Relaxed point defects in PdAsSe (P213)

Each is one defect in a periodic cell, named by the atoms that it adds and removes. Nearby atoms may have rearranged, and its site needn't be the most stable one. Unless it was free, the lattice is the bulk crystal's, which may come from another functional.

One Se vacancy (As16Pd16Se15), relaxed in r2SCAN:
47
Lattice="6.1422 -6.1422 -6.1422 6.1422 6.1422 -6.1422 6.1422 6.1422 6.1422" pbc="T T T"
As 9.956 -2.323 -8.569
Se 11.602 0.736 -8.528
As 9.858 3.813 -8.465
Se 12.981 3.766 -6.87
Se 6.878 -2.386 -6.825
As 8.511 0.704 -6.844
Pd 9.23 3.035 -6.16
Pd 6.188 0.044 -6.102
Pd 12.324 0.046 -6.098
Pd 12.328 6.182 -6.096
Se 16.067 5.431 -5.473
As 5.493 -3.768 -5.399
Se 9.908 -0.728 -5.446
As 11.583 2.369 -5.438
Se 9.899 5.46 -5.406
As 6.86 -0.751 -3.784
As 12.988 5.441 -3.773
As 6.886 5.493 -3.768
Se 8.542 2.344 -3.738
Pd 6.12 3.149 -3.152
Pd 6.041 -2.991 -3.098
Pd 12.266 3.088 -3.107
Pd 15.32 6.124 -3.054
Pd 9.179 -0.111 -3.007
Pd 9.186 6.041 -2.991
Se 5.462 0.695 -2.397
Se 11.574 0.67 -2.36
Se 11.556 6.838 -2.376
As 9.961 3.716 -2.329
As 8.501 6.86 -0.751
As 8.514 0.685 -0.711
Se 6.837 3.745 -0.68
Se 12.954 9.924 -0.711
As 2.374 0.744 -0.65
Pd 3.151 3.044 -0.102
Pd 9.277 9.179 -0.111
Pd 9.291 2.991 -0.022
Pd 0.057 0.057 0.057
As 5.391 2.358 0.717
Se 9.887 5.462 0.695
As 11.573 8.514 0.685
Se 8.546 8.542 2.344
Se 8.486 2.404 2.4
As 6.827 5.431 2.371
Pd 6.032 3.135 3.037
Pd 9.133 6.12 3.149
As 3.567 3.567 3.567
